Relaxed point defects in Ga3NaLi2Mg6Te12 (I-42m)

Each is one defect in a periodic cell, named by the atoms that it adds and removes. Nearby atoms may have rearranged, and its site needn't be the most stable one. Unless it was free, the lattice is the bulk crystal's, which may come from another functional.

Te in place of one Ga atom (Ga11Li8Mg24Na4Te49, charge +2, atomic moments summing to 0.6 μB), relaxed in r2SCAN+rVV10:
96
Lattice="0 13.0262 0 13.0262 0 0 3.2566 3.2566 -18.2732" pbc="T T T"
Ga 3.256 9.779 -18.271
Ga 16.173 3.392 -18.226
Na 6.438 6.591 -18.222
Ga 9.651 9.871 -18.23
Ga 9.818 16.231 -18.164
Te 14.792 8.262 -16.756
Te 4.783 11.271 -16.769
Te 4.753 4.737 -16.697
Te 11.313 4.732 -16.683
Te 8.293 8.275 -16.698
Te 11.28 11.237 -16.729
Te 8.271 14.733 -16.702
Te 14.831 14.771 -16.727
Mg 6.532 3.225 -15.156
Mg 13.083 3.239 -15.152
Mg 3.25 6.518 -15.171
Mg 9.795 6.491 -15.156
Mg 13.053 9.747 -15.174
Mg 6.521 9.783 -15.174
Mg 3.299 12.997 -15.173
Mg 9.777 12.976 -15.158
Te 8.064 4.956 -13.62
Te 14.6 4.964 -13.588
Te 4.966 8.071 -13.618
Te 11.492 8.058 -13.608
Te 8.081 11.442 -13.579
Te 14.599 11.462 -13.625
Te 4.992 14.541 -13.594
Te 11.497 14.552 -13.63
Li 3.285 3.24 -12.204
Li 9.78 3.239 -12.205
Ga 6.528 6.52 -12.187
Ga 13.036 6.509 -12.172
Li 9.792 9.746 -12.153
Li 3.267 9.769 -12.178
Ga 6.54 13.001 -12.15
Ga 13.039 13 -12.186
Te 4.965 4.94 -10.753
Te 14.608 14.579 -10.754
Te 11.451 4.966 -10.738
Te 8.08 8.05 -10.726
Te 14.573 8.088 -10.726
Te 4.975 11.449 -10.701
Te 11.498 11.454 -10.725
Te 8.102 14.564 -10.708
Mg 12.944 3.174 -9.261
Mg 3.336 6.589 -9.255
Mg 6.601 3.322 -9.225
Mg 6.515 9.719 -9.157
Mg 3.189 12.944 -9.217
Mg 9.823 13.015 -9.155
Mg 9.77 6.512 -9.14
Mg 13.022 9.765 -9.132
Te 1.518 4.99 -7.759
Te 4.93 1.586 -7.687
Te 11.324 8.207 -7.565
Te 8.218 11.313 -7.644
Te 11.382 1.671 -7.545
Te 8.226 4.805 -7.546
Te 4.839 8.161 -7.547
Te 1.701 11.317 -7.542
Ga 9.741 9.783 -6.167
Ga 9.794 3.235 -6.143
Te 3.192 3.294 -6.119
Li 6.585 6.526 -6.094
Ga 3.274 9.747 -6.146
Li 6.617 12.925 -6.082
Li 13.008 12.952 -6.085
Li 12.95 6.585 -6.016
Te 8.28 1.634 -4.705
Te 11.35 4.744 -4.668
Te 1.761 8.196 -4.67
Te 8.248 8.224 -4.691
Te 4.89 11.249 -4.713
Te 11.292 11.295 -4.701
Te 1.674 1.445 -4.351
Te 5.009 4.826 -4.417
Mg 9.836 6.538 -3.164
Mg 12.989 9.716 -3.182
Mg 6.547 9.709 -3.07
Mg 9.814 12.995 -3.066
Mg 6.635 2.989 -2.989
Mg 12.931 3.221 -2.966
Mg 3.274 6.595 -2.98
Mg 3.57 12.896 -2.982
Te 7.752 5.233 -1.791
Te 1.263 11.835 -1.838
Te 1.465 5.04 -1.594
Te 7.976 11.555 -1.572
Te 11.535 8.017 -1.549
Te 5.034 1.493 -1.368
Te 11.328 1.613 -1.408
Te 4.905 8.181 -1.429
Na 2.964 10.072 -0.087
Na 9.46 3.546 -0.025
Na 9.741 9.808 -0.002

Na in place of one Te atom (Ga12Li8Mg24Na5Te47, charge +1), relaxed in r2SCAN+rVV10:
96
Lattice="0 13.0262 0 13.0262 0 0 3.2566 3.2566 -18.2732" pbc="T T T"
Ga 3.277 16.157 -18.232
Na 6.937 13.05 -18.074
Te 4.749 11.161 -16.965
Te 11.168 11.159 -16.873
Te 11.376 4.886 -16.821
Te 8.239 8.186 -16.786
Te 4.757 4.692 -16.739
Te 14.624 8.14 -16.725
Te 14.762 14.741 -16.694
Te 8.453 14.976 -16.589
Mg 3.293 12.954 -15.257
Mg 13.002 3.287 -15.198
Mg 3.239 6.446 -15.183
Mg 9.804 6.504 -15.181
Mg 6.509 9.708 -15.248
Mg 12.923 9.758 -15.172
Mg 9.836 12.981 -15.19
Mg 6.52 3.285 -15.101
Te 8.056 11.429 -13.687
Te 14.585 11.44 -13.668
Te 4.977 14.492 -13.659
Te 14.58 4.925 -13.595
Te 8.097 4.987 -13.562
Te 4.952 8.041 -13.65
Te 11.527 14.541 -13.621
Te 11.469 8.03 -13.539
Li 3.285 3.2 -12.189
Li 3.239 9.732 -12.185
Ga 6.533 12.968 -12.178
Li 9.849 3.248 -12.137
Ga 6.506 6.517 -12.136
Ga 13.07 6.484 -12.112
Li 9.741 9.761 -12.136
Ga 13.106 13.04 -12.146
Te 8.092 14.55 -10.775
Te 4.949 4.937 -10.718
Te 14.637 8.025 -10.67
Te 4.935 11.439 -10.734
Te 11.523 11.456 -10.746
Te 14.643 14.586 -10.659
Te 11.618 4.887 -10.611
Te 8.038 8.052 -10.636
Mg 6.495 3.178 -9.183
Mg 9.833 6.457 -9.178
Mg 13.027 9.722 -9.156
Mg 9.82 13.031 -9.2
Mg 3.243 6.413 -9.058
Mg 6.446 9.77 -9.119
Mg 3.319 13.031 -9.09
Mg 13.262 3.31 -8.926
Te 11.363 1.712 -7.609
Te 8.216 4.758 -7.627
Te 1.69 11.31 -7.596
Te 8.239 11.315 -7.646
Te 4.901 1.652 -7.531
Te 4.752 8.182 -7.453
Te 11.344 8.176 -7.544
Te 2.007 4.739 -7.229
Li 7.149 7.057 -6.679
Ga 9.778 3.221 -6.165
Ga 9.816 9.826 -6.177
Li 6.588 12.995 -6.174
Li 13.115 13.101 -6.157
Li 13.079 6.434 -6.086
Ga 3.209 9.851 -6.056
Ga 3.848 3.241 -5.588
Te 11.282 11.476 -4.761
Te 1.823 1.645 -4.655
Te 8.184 1.738 -4.7
Te 11.31 4.744 -4.682
Na 3.994 6.291 -4.684
Te 4.8 11.375 -4.678
Te 1.604 8.311 -4.583
Te 8.283 8.354 -4.62
Mg 6.062 3.203 -3.585
Mg 13.058 3.141 -3.202
Mg 9.701 6.439 -3.189
Mg 12.812 9.896 -3.167
Mg 6.437 9.82 -3.097
Mg 9.7 13.061 -3.102
Mg 3.153 12.902 -3.021
Te 7.66 4.966 -1.943
Mg 2.039 7.783 -1.795
Te 4.872 7.845 -1.834
Te 1.441 5.038 -1.665
Te 11.63 1.371 -1.584
Te 4.981 1.461 -1.646
Te 11.508 7.91 -1.61
Te 7.978 11.536 -1.545
Te 1.518 11.257 -1.439
Na 9.685 3.337 -0.439
Ga 6.377 6.409 -0.152
Na 3.181 3.22 -0.111
Ga 6.577 0.129 -0.033
Ga 12.861 6.276 -0.01
Na 9.762 9.725 -0.023

Na in place of one Te atom (Ga12Li8Mg24Na5Te47, charge +3), relaxed in r2SCAN+rVV10:
96
Lattice="0 13.0262 0 13.0262 0 0 3.2566 3.2566 -18.2732" pbc="T T T"
Ga 16.251 9.731 -18.264
Ga 9.732 16.25 -18.265
Na 6.352 6.345 -17.975
Na 13.266 13.258 -17.927
Te 11.257 11.259 -16.901
Te 11.264 4.788 -16.832
Te 8.292 8.294 -16.797
Te 4.787 11.266 -16.832
Te 14.848 8.205 -16.605
Te 8.205 14.849 -16.606
Te 15.267 15.27 -16.613
Mg 13.012 3.36 -15.286
Mg 9.825 6.562 -15.287
Mg 6.56 9.826 -15.286
Mg 12.958 9.799 -15.339
Mg 3.36 13.015 -15.286
Mg 9.799 12.96 -15.337
Na 4.784 4.791 -14.162
Mg 15.365 7.542 -13.945
Mg 7.54 15.369 -13.948
Te 7.995 5.077 -13.753
Te 5.073 8 -13.752
Te 14.572 11.519 -13.784
Te 11.517 14.576 -13.781
Te 11.538 8.018 -13.656
Te 8.016 11.539 -13.657
Te 14.565 4.902 -13.533
Te 4.902 14.57 -13.533
Li 9.995 3.467 -12.326
Li 9.784 9.785 -12.309
Li 3.462 10.001 -12.328
Ga 13.015 13.017 -12.255
Ga 12.936 6.428 -12.084
Ga 6.608 6.613 -12.07
Ga 6.427 12.939 -12.086
Li 3.164 3.167 -11.935
Te 14.664 8.112 -10.963
Te 8.111 14.665 -10.964
Te 11.453 11.454 -10.858
Te 4.996 4.996 -10.785
Te 8.157 8.158 -10.713
Te 14.501 14.499 -10.696
Te 11.431 4.958 -10.596
Te 4.958 11.434 -10.599
Mg 13.051 9.809 -9.276
Mg 9.807 13.052 -9.276
Mg 6.554 3.267 -9.226
Mg 3.267 6.556 -9.225
Mg 13.007 3.193 -9.09
Mg 9.729 6.556 -9.054
Mg 6.554 9.733 -9.056
Mg 3.193 13.006 -9.088
Te 4.834 1.718 -7.691
Te 1.716 4.835 -7.691
Te 11.389 8.258 -7.655
Te 8.256 11.391 -7.654
Te 11.259 1.67 -7.574
Te 8.155 4.814 -7.584
Te 4.814 8.158 -7.583
Te 1.67 11.258 -7.572
Ga 3.293 3.294 -6.243
Li 12.999 6.473 -6.21
Ga 9.805 9.807 -6.216
Li 6.469 13.001 -6.209
Ga 9.699 3.241 -6.141
Li 6.486 6.487 -6.064
Ga 3.24 9.699 -6.138
Li 12.977 12.979 -6.137
Te 1.717 1.717 -4.844
Te 8.249 8.247 -4.777
Te 8.098 1.697 -4.729
Te 4.771 4.772 -4.684
Te 11.265 4.823 -4.734
Te 1.697 8.096 -4.726
Te 4.823 11.264 -4.731
Te 11.293 11.292 -4.668
Mg 13.079 3.301 -3.3
Mg 3.297 13.077 -3.3
Mg 12.941 9.57 -3.225
Mg 9.569 12.939 -3.226
Mg 6.41 3.192 -3.085
Mg 3.192 6.408 -3.083
Mg 9.735 6.548 -3.145
Mg 6.553 9.737 -3.144
Te 11.433 1.529 -1.828
Te 1.528 11.433 -1.824
Te 4.981 7.989 -1.653
Te 7.989 4.977 -1.649
Te 4.89 1.446 -1.479
Te 1.449 4.887 -1.473
Te 11.448 8.005 -1.453
Te 8.01 11.446 -1.45
Ga 12.702 12.702 -0.695
Ga 6.489 6.489 -0.158
Na 9.837 3.311 -0.043
Na 3.314 9.836 -0.044

Na in place of one Te atom (Ga12Li8Mg24Na5Te47, charge -1), relaxed in r2SCAN+rVV10:
96
Lattice="0 13.0262 0 13.0262 0 0 3.2566 3.2566 -18.2732" pbc="T T T"
Na 13.241 6.508 -18.266
Na 6.507 13.242 -18.268
Ga 9.632 3.339 -18.222
Ga 3.34 9.634 -18.224
Ga 9.674 9.673 -18.25
Na 5.873 5.875 -17.816
Te 14.779 14.779 -16.996
Te 11.282 4.792 -16.768
Te 8.105 8.105 -16.822
Te 4.793 11.282 -16.768
Te 11.153 11.151 -16.642
Te 15.094 8.097 -16.526
Te 8.097 15.092 -16.524
Na 3.528 3.535 -15.677
Mg 13.081 3.202 -15.325
Mg 3.203 13.082 -15.326
Mg 9.813 6.585 -15.226
Mg 13.159 9.698 -15.246
Mg 6.586 9.813 -15.226
Mg 9.7 13.157 -15.245
Mg 6.394 3.912 -14.925
Mg 3.913 6.397 -14.923
Te 14.65 4.994 -13.695
Te 14.608 11.51 -13.677
Te 11.511 14.606 -13.676
Te 4.994 14.65 -13.697
Te 11.542 8.097 -13.639
Te 8.098 11.541 -13.637
Te 8.301 5.137 -13.382
Te 5.138 8.303 -13.38
Li 3.284 3.284 -12.151
Ga 13.053 6.498 -12.197
Li 9.815 9.813 -12.209
Ga 13.038 13.036 -12.224
Ga 6.498 13.055 -12.198
Li 9.869 3.215 -12.125
Li 3.214 9.869 -12.123
Ga 6.692 6.691 -12.02
Te 5.04 5.039 -10.76
Te 11.535 4.945 -10.691
Te 14.59 8.08 -10.739
Te 4.946 11.536 -10.692
Te 11.494 11.493 -10.744
Te 8.081 14.591 -10.741
Te 14.582 14.579 -10.74
Te 8.212 8.21 -10.548
Mg 6.518 3.276 -9.189
Mg 3.276 6.517 -9.189
Mg 13.025 9.777 -9.154
Mg 9.777 13.025 -9.156
Mg 13.036 3.207 -9.114
Mg 9.846 6.494 -9.099
Mg 6.495 9.847 -9.101
Mg 3.209 13.035 -9.112
Te 4.806 1.73 -7.625
Te 1.729 4.805 -7.625
Te 8.212 4.809 -7.599
Te 4.81 8.212 -7.6
Te 11.32 1.664 -7.527
Te 11.356 8.226 -7.547
Te 1.664 11.319 -7.527
Te 8.226 11.356 -7.548
Li 13.038 6.471 -6.18
Li 6.471 13.036 -6.181
Ga 9.725 3.233 -6.12
Ga 3.28 3.28 -6.139
Li 6.51 6.51 -6.132
Ga 3.234 9.723 -6.12
Ga 9.738 9.739 -6.114
Li 12.983 12.982 -5.967
Te 1.741 1.74 -4.702
Te 8.096 1.715 -4.708
Te 4.826 4.824 -4.676
Te 11.28 4.841 -4.741
Te 1.717 8.093 -4.707
Te 4.842 11.277 -4.743
Te 8.187 8.186 -4.647
Te 11.228 11.231 -4.601
Mg 12.977 3.281 -3.175
Mg 3.282 12.975 -3.177
Mg 9.723 6.448 -3.077
Mg 12.984 9.596 -3.146
Mg 6.449 9.722 -3.077
Mg 9.597 12.987 -3.142
Mg 6.427 3.229 -3.037
Mg 3.233 6.425 -3.036
Te 11.444 1.466 -1.836
Te 1.466 11.443 -1.842
Te 4.825 1.564 -1.469
Te 1.565 4.827 -1.469
Te 7.985 4.951 -1.489
Te 11.547 7.841 -1.497
Te 4.952 7.985 -1.489
Te 7.838 11.55 -1.498
Ga 0.403 0.398 -0.274
Na 9.647 9.653 -0.05

Na in place of one Te atom (Ga12Li8Mg24Na5Te47, charge -3), relaxed in r2SCAN+rVV10:
96
Lattice="0 13.0262 0 13.0262 0 0 3.2566 3.2566 -18.2732" pbc="T T T"
Ga 9.249 3.817 -18.257
Na 6.465 13.254 -17.779
Te 8.295 8.185 -16.854
Te 4.891 4.718 -16.797
Te 14.722 8.102 -16.775
Te 14.821 14.773 -16.761
Te 4.7 11.13 -16.667
Te 11.37 11.226 -16.682
Te 11.399 4.791 -16.593
Te 8.464 14.81 -16.351
Mg 13.092 3.259 -15.152
Mg 3.298 6.405 -15.242
Mg 9.843 6.517 -15.211
Mg 6.548 9.618 -15.234
Mg 13.089 9.679 -15.169
Mg 3.213 12.963 -15.197
Mg 6.528 3.181 -15.091
Mg 9.796 12.863 -15.053
Te 8.058 5.015 -13.61
Te 4.959 7.98 -13.616
Te 11.46 8.091 -13.562
Te 8.035 11.303 -13.552
Te 14.59 11.42 -13.577
Te 4.904 14.496 -13.582
Te 11.58 14.483 -13.593
Te 14.67 4.913 -13.533
Li 9.774 3.196 -12.335
Ga 13.02 6.484 -12.195
Li 3.293 9.718 -12.225
Ga 6.486 12.935 -12.166
Ga 6.518 6.48 -12.107
Li 9.778 9.723 -12.051
Ga 13.074 12.984 -12.08
Li 3.282 3.181 -12.047
Te 11.439 4.911 -10.794
Te 14.55 8.107 -10.792
Te 8.079 14.543 -10.818
Te 4.938 11.37 -10.71
Te 5.01 4.895 -10.646
Te 8.049 8.057 -10.617
Te 11.449 11.464 -10.638
Te 14.629 14.497 -10.6
Mg 3.118 6.436 -9.275
Mg 13.031 3.28 -9.163
Mg 6.543 3.118 -9.074
Mg 9.787 6.449 -9.141
Mg 12.986 9.704 -9.13
Mg 9.675 13.018 -9.111
Mg 6.537 9.813 -9.049
Mg 3.319 12.932 -9.022
Te 11.292 1.704 -7.665
Te 1.682 4.796 -7.687
Te 5.044 1.407 -7.55
Te 8.245 4.769 -7.558
Te 4.76 8.125 -7.632
Te 1.676 11.201 -7.554
Te 11.276 8.201 -7.535
Te 8.145 11.402 -7.401
Li 6.897 6.834 -6.348
Li 13.102 6.485 -6.231
Li 12.91 12.951 -6.229
Ga 9.9 3.261 -6.055
Ga 3.216 9.654 -6.072
Ga 9.773 9.819 -6.062
Na 3.663 5.866 -5.793
Li 6.535 13.211 -5.606
Ga 3.968 2.972 -5.496
Te 1.513 1.713 -4.997
Te 11.443 4.904 -4.669
Te 4.691 11.219 -4.657
Te 1.734 8.09 -4.553
Te 11.325 11.337 -4.594
Te 8.3 2.056 -4.494
Te 8.237 8.318 -4.538
Mg 5.424 4.419 -3.433
Mg 2.947 13.068 -3.399
Mg 13.165 3.249 -3.172
Mg 9.779 6.474 -3.077
Mg 9.677 13.122 -3.095
Mg 13.028 9.72 -3.037
Mg 6.503 9.932 -2.955
Te 5.038 1.714 -2.913
Mg 3.55 6.621 -2.783
Te 7.767 5.064 -1.754
Te 11.625 1.5 -1.595
Te 1.64 4.959 -1.498
Te 11.522 7.962 -1.471
Te 1.576 11.482 -1.534
Te 7.797 11.865 -1.531
Te 5.024 8.343 -1.194
Na 3.703 2.797 -0.404
Na 9.567 3.208 -0.253
Na 9.59 9.948 -0.159
Ga 0.002 6.352 -0.004
Ga 6.558 6.58 -0.004
Ga 0.053 13.017 -0.038

Na in place of one Te atom (Ga12Li8Mg24Na5Te47, charge +2, atomic moments summing to 0.5 μB), loosely relaxed in r2SCAN+rVV10:
96
Lattice="0 13.0262 0 13.0262 0 0 3.2566 3.2566 -18.2732" pbc="T T T"
Ga 16.162 9.557 -18.269
Ga 9.834 3.322 -18.2
Ga 3.311 16.126 -18.234
Na 6.969 13.039 -18.038
Te 4.782 11.184 -16.948
Te 11.4 4.886 -16.826
Te 8.257 8.205 -16.751
Te 11.194 11.23 -16.839
Te 4.773 4.667 -16.743
Te 14.7 8.183 -16.673
Te 14.775 14.729 -16.71
Te 8.458 14.935 -16.501
Mg 3.293 12.954 -15.253
Mg 13.028 3.286 -15.206
Mg 3.269 6.419 -15.174
Mg 9.822 6.498 -15.181
Mg 6.511 9.721 -15.222
Mg 12.933 9.777 -15.181
Mg 6.508 3.277 -15.076
Mg 9.854 12.966 -15.109
Te 4.953 8.04 -13.654
Te 8.057 11.415 -13.651
Te 14.593 11.436 -13.674
Te 14.577 4.934 -13.596
Te 8.089 4.998 -13.585
Te 11.456 8.063 -13.57
Te 4.97 14.481 -13.645
Te 11.553 14.557 -13.612
Li 3.284 3.207 -12.208
Li 9.802 3.232 -12.203
Ga 6.52 6.535 -12.156
Ga 13.047 6.513 -12.159
Li 3.237 9.727 -12.214
Ga 6.523 12.955 -12.171
Ga 13.11 13.023 -12.165
Li 9.74 9.754 -12.118
Te 4.953 4.944 -10.756
Te 11.515 11.461 -10.754
Te 8.084 14.546 -10.782
Te 11.509 4.928 -10.731
Te 14.603 8.059 -10.713
Te 4.93 11.414 -10.737
Te 14.638 14.578 -10.699
Te 8.03 8.058 -10.64
Mg 6.506 3.209 -9.231
Mg 3.23 6.448 -9.165
Mg 9.799 6.46 -9.184
Mg 13.01 9.734 -9.163
Mg 9.788 13.006 -9.212
Mg 13.076 3.262 -9.14
Mg 6.418 9.732 -9.11
Mg 3.286 12.998 -9.147
Te 8.191 11.316 -7.651
Te 4.873 1.664 -7.595
Te 11.333 1.694 -7.63
Te 8.202 4.754 -7.617
Te 11.312 8.184 -7.57
Te 1.689 11.309 -7.601
Te 1.725 4.813 -7.486
Te 4.726 8.128 -7.451
Li 7.095 7.006 -6.601
Ga 9.795 3.239 -6.182
Ga 9.778 9.825 -6.202
Li 6.52 12.979 -6.174
Li 13.088 13.092 -6.197
Ga 3.363 3.215 -6.079
Li 12.986 6.494 -6.079
Ga 3.197 9.825 -6.076
Te 8.245 1.641 -4.753
Te 11.299 11.446 -4.811
Te 11.307 4.745 -4.675
Te 4.81 11.339 -4.698
Te 1.767 1.651 -4.646
Na 3.924 6.213 -4.615
Te 1.622 8.284 -4.597
Te 8.281 8.362 -4.61
Mg 13.039 3.183 -3.158
Mg 9.807 6.535 -3.197
Mg 12.861 9.92 -3.209
Mg 6.431 9.803 -3.067
Mg 3.22 12.911 -3.065
Mg 9.769 12.998 -3.109
Mg 6.801 2.874 -2.821
Te 7.87 5.125 -1.753
Te 4.876 7.819 -1.819
Mg 2.009 7.879 -1.762
Te 1.461 5.083 -1.693
Te 11.662 1.341 -1.592
Te 11.581 7.974 -1.59
Te 7.952 11.565 -1.554
Te 4.934 1.438 -1.477
Te 1.58 11.263 -1.473
Na 9.844 3.345 -0.335
Na 9.762 9.759 -0.062
Na 3.129 3.308 -0.047
Ga 6.37 6.486 -0.049

Na in place of one Ga atom (Ga11Li8Mg24Na5Te48, charge -1, atomic moments summing to 0.6 μB), relaxed in r2SCAN+rVV10:
96
Lattice="0 13.0262 0 13.0262 0 0 3.2566 3.2566 -18.2732" pbc="T T T"
Na 3.254 3.266 -18.232
Na 6.341 6.339 -18.177
Na 13.205 13.2 -18.165
Te 8.243 8.246 -16.769
Te 11.287 11.288 -16.765
Te 11.283 4.743 -16.732
Te 14.791 8.256 -16.729
Te 4.741 11.292 -16.736
Te 8.252 14.792 -16.731
Te 4.76 4.763 -16.258
Te 14.78 14.79 -16.258
Mg 9.788 6.532 -15.208
Mg 6.526 9.793 -15.211
Mg 13.009 9.753 -15.198
Mg 9.749 13.009 -15.2
Mg 6.63 3.267 -15.012
Mg 12.908 3.252 -15.006
Mg 3.263 6.631 -15.01
Mg 3.25 12.921 -15.013
Te 14.498 5.046 -13.553
Te 11.443 8.093 -13.595
Te 8.088 11.445 -13.596
Te 5.044 14.502 -13.553
Te 8.188 5.005 -13.51
Te 5.002 8.191 -13.511
Te 14.534 11.367 -13.508
Te 11.357 14.534 -13.503
Li 3.248 3.251 -12.287
Ga 6.545 6.548 -12.158
Ga 12.979 6.56 -12.102
Li 9.778 9.782 -12.144
Ga 6.557 12.98 -12.103
Ga 12.995 12.997 -12.135
Li 9.771 3.256 -12.032
Li 3.252 9.776 -12.036
Te 4.955 4.956 -10.791
Te 14.581 14.583 -10.756
Te 8.091 8.091 -10.695
Te 14.549 8.095 -10.652
Te 11.459 11.456 -10.658
Te 8.091 14.549 -10.651
Te 11.478 4.962 -10.648
Te 4.959 11.478 -10.649
Mg 6.496 3.268 -9.199
Mg 3.266 6.496 -9.2
Mg 13.042 3.225 -9.133
Mg 9.755 6.513 -9.136
Mg 6.512 9.757 -9.139
Mg 13.022 9.798 -9.075
Mg 3.223 13.043 -9.133
Mg 9.8 13.022 -9.079
Te 4.812 1.728 -7.629
Te 1.727 4.814 -7.628
Te 8.174 4.819 -7.618
Te 4.822 8.172 -7.621
Te 11.307 8.202 -7.587
Te 8.206 11.304 -7.592
Te 11.356 1.692 -7.515
Te 1.695 11.353 -7.513
Ga 3.306 3.306 -6.167
Ga 9.74 3.28 -6.16
Li 13.036 6.501 -6.22
Ga 3.284 9.737 -6.161
Li 6.502 13.034 -6.228
Li 6.51 6.509 -6.135
Ga 9.722 9.72 -6.145
Li 13.029 13.027 -5.954
Te 8.113 1.748 -4.775
Te 11.268 4.91 -4.775
Te 1.752 8.114 -4.772
Te 4.917 11.265 -4.779
Te 1.796 1.79 -4.713
Te 4.841 4.84 -4.678
Te 8.181 8.177 -4.674
Te 11.239 11.239 -4.702
Mg 13.011 3.359 -3.264
Mg 13.044 9.664 -3.256
Mg 3.367 13.004 -3.265
Mg 9.66 13.04 -3.257
Mg 6.502 3.275 -3.08
Mg 3.277 6.499 -3.078
Mg 9.749 6.52 -3.075
Mg 6.524 9.745 -3.075
Te 11.557 1.467 -2.001
Te 1.459 11.57 -2
Te 5.005 1.483 -1.56
Te 1.484 5.003 -1.557
Te 11.537 8.024 -1.556
Te 8.024 11.534 -1.554
Te 8.032 4.988 -1.504
Te 4.988 8.032 -1.504
Na 9.948 3.074 -0.128
Na 3.073 9.954 -0.137
Ga 6.51 6.51 -0.001
Ga 13.023 6.514 -0.005
Ga 6.512 13.022 -0.006

Li in place of one Te atom (Ga12Li9Mg24Na4Te47, charge +1), relaxed in r2SCAN+rVV10:
96
Lattice="0 13.0262 0 13.0262 0 0 3.2566 3.2566 -18.2732" pbc="T T T"
Na 13.069 13.068 -18.24
Ga 3.741 3.738 -18.119
Na 6.045 6.044 -17.813
Te 8.186 8.186 -16.875
Te 14.693 8.281 -16.851
Te 8.282 14.691 -16.855
Te 11.209 11.209 -16.802
Te 14.92 14.922 -16.801
Te 11.232 4.715 -16.705
Te 4.716 11.233 -16.705
Li 3.502 3.507 -15.376
Mg 13.024 3.176 -15.257
Mg 9.788 6.591 -15.281
Mg 6.592 9.789 -15.281
Mg 3.176 13.025 -15.258
Mg 13.001 9.812 -15.25
Mg 9.811 13.001 -15.25
Mg 7.054 2.838 -14.768
Mg 2.834 7.062 -14.755
Te 11.516 8.056 -13.655
Te 8.056 11.517 -13.654
Te 14.598 4.909 -13.621
Te 8.096 5.063 -13.641
Te 5.066 8.098 -13.637
Te 14.563 11.474 -13.64
Te 4.909 14.599 -13.624
Te 11.475 14.562 -13.641
Li 9.837 3.314 -12.214
Li 3.315 9.839 -12.212
Li 9.776 9.776 -12.211
Ga 13.003 13.002 -12.165
Ga 6.511 6.509 -12.095
Ga 12.999 6.533 -12.114
Ga 6.535 13.003 -12.115
Li 3.251 3.25 -12.037
Te 14.63 8.089 -10.781
Te 8.091 14.631 -10.779
Te 4.961 4.961 -10.693
Te 11.486 4.952 -10.701
Te 8.088 8.087 -10.724
Te 4.954 11.489 -10.702
Te 11.454 11.453 -10.732
Te 14.558 14.556 -10.715
Mg 13.05 9.782 -9.164
Mg 9.782 13.049 -9.163
Mg 13.034 3.238 -9.109
Mg 6.537 3.257 -9.123
Mg 3.256 6.537 -9.123
Mg 9.78 6.53 -9.124
Mg 6.531 9.78 -9.126
Mg 3.24 13.033 -9.106
Te 4.827 1.704 -7.591
Te 11.315 1.701 -7.562
Te 1.702 4.827 -7.593
Te 8.224 4.823 -7.578
Te 4.825 8.224 -7.58
Te 11.354 8.233 -7.603
Te 1.702 11.313 -7.562
Te 8.232 11.353 -7.603
Ga 9.801 9.802 -6.151
Ga 3.265 3.267 -6.147
Ga 9.767 3.27 -6.106
Li 6.528 6.528 -6.107
Li 13.045 6.548 -6.129
Ga 3.272 9.766 -6.106
Li 6.548 13.045 -6.128
Li 13.044 13.043 -6.086
Te 1.736 1.736 -4.694
Te 8.224 1.716 -4.651
Te 4.814 4.814 -4.709
Te 11.339 4.845 -4.71
Te 1.718 8.221 -4.652
Te 8.25 8.249 -4.71
Te 4.846 11.338 -4.709
Te 11.33 11.329 -4.68
Mg 6.454 3.24 -3.102
Mg 13.028 3.292 -3.127
Mg 3.242 6.453 -3.1
Mg 9.793 6.541 -3.138
Mg 6.543 9.793 -3.138
Mg 13.076 9.843 -3.092
Mg 3.292 13.026 -3.127
Mg 9.848 13.077 -3.091
Te 11.651 1.496 -1.582
Te 8.005 5.019 -1.628
Te 5.024 8.003 -1.628
Te 11.581 8.014 -1.577
Te 1.493 11.65 -1.585
Te 8.017 11.582 -1.578
Te 4.905 1.58 -1.451
Te 1.581 4.904 -1.449
Ga 6.496 0.043 -0.067
Na 9.721 3.135 -0.139
Ga 0.043 6.496 -0.065
Ga 6.462 6.46 -0.107
Na 3.135 9.718 -0.144
